Relaxed structures: ZnHfO3

In ZnHfO3, a fraction x of the Hf atoms was replaced by Sn. Every composition used one cell of 20 atoms with 4 of these sites, and the atoms and the lattice relaxed.

Zn4Hf3SnO12 (P-1), relaxed in PBEsol (VASP):
{"group": "P-1", "cell": {"a": 5.303, "b": 5.365, "c": 7.822, "alpha": 90.08, "beta": 90.11, "gamma": 90.17}, "sites": [["Hf", "1b", 0, 0, 0.5], ["Hf", "1e", 0.5, 0.5, 0], ["Hf", "1h", 0.5, 0.5, 0.5], ["O", "2i", 0.1259, 0.91, 0.7503], ["O", "2i", 0.1662, 0.6705, 0.4306], ["O", "2i", 0.1671, 0.6717, 0.0688], ["O", "2i", 0.3321, 0.1715, 0.0707], ["O", "2i", 0.334, 0.1693, 0.4318], ["O", "2i", 0.3778, 0.4133, 0.75], ["Sn", "1a", 0, 0, 0], ["Zn", "2i", 0.0103, 0.5271, 0.7509], ["Zn", "2i", 0.4933, 0.0299, 0.7498]]}

Zn2HfSnO6 (P21/c), relaxed in r2SCAN (VASP):
{"group": "P2_1/c", "cell": {"a": 5.305, "b": 5.365, "c": 9.44, "beta": 124.04}, "sites": [["Hf", "2d", 0.5, 0, 0.5], ["O", "4e", 0.0993, 0.6724, 0.9322], ["O", "4e", 0.2609, 0.1723, 0.9299], ["O", "4e", 0.3745, 0.5885, 0.7493], ["Sn", "2a", 0, 0, 0], ["Zn", "4e", 0.2568, 0.5276, 0.2495]]}

Zn4HfSn3O12 (P-1), relaxed in PBEsol (VASP):
{"group": "P-1", "cell": {"a": 5.307, "b": 5.338, "c": 7.823, "alpha": 89.87, "beta": 89.87, "gamma": 89.79}, "sites": [["Hf", "1b", 0, 0, 0.5], ["O", "2i", 0.1236, 0.9089, 0.2495], ["O", "2i", 0.1675, 0.6715, 0.9289], ["O", "2i", 0.1677, 0.6704, 0.5693], ["O", "2i", 0.332, 0.1729, 0.9267], ["O", "2i", 0.3334, 0.1705, 0.5667], ["O", "2i", 0.3715, 0.4048, 0.2497], ["Sn", "1a", 0, 0, 0], ["Sn", "1e", 0.5, 0.5, 0], ["Sn", "1h", 0.5, 0.5, 0.5], ["Zn", "2i", 0.0061, 0.5312, 0.2496], ["Zn", "2i", 0.4896, 0.028, 0.2514]]}

ZnSnO3 (Pnma), unstable to distortion according to a learned potential, relaxed in r2SCAN (VASP):
{"group": "Pnma", "cell": {"a": 5.333, "b": 7.822, "c": 5.302}, "sites": [["O", "4c", 0.0925, 0.75, 0.1263], ["O", "8d", 0.1727, 0.5699, 0.6684], ["Sn", "4a", 0, 0, 0], ["Zn", "4c", 0.0288, 0.25, 0.507]]}
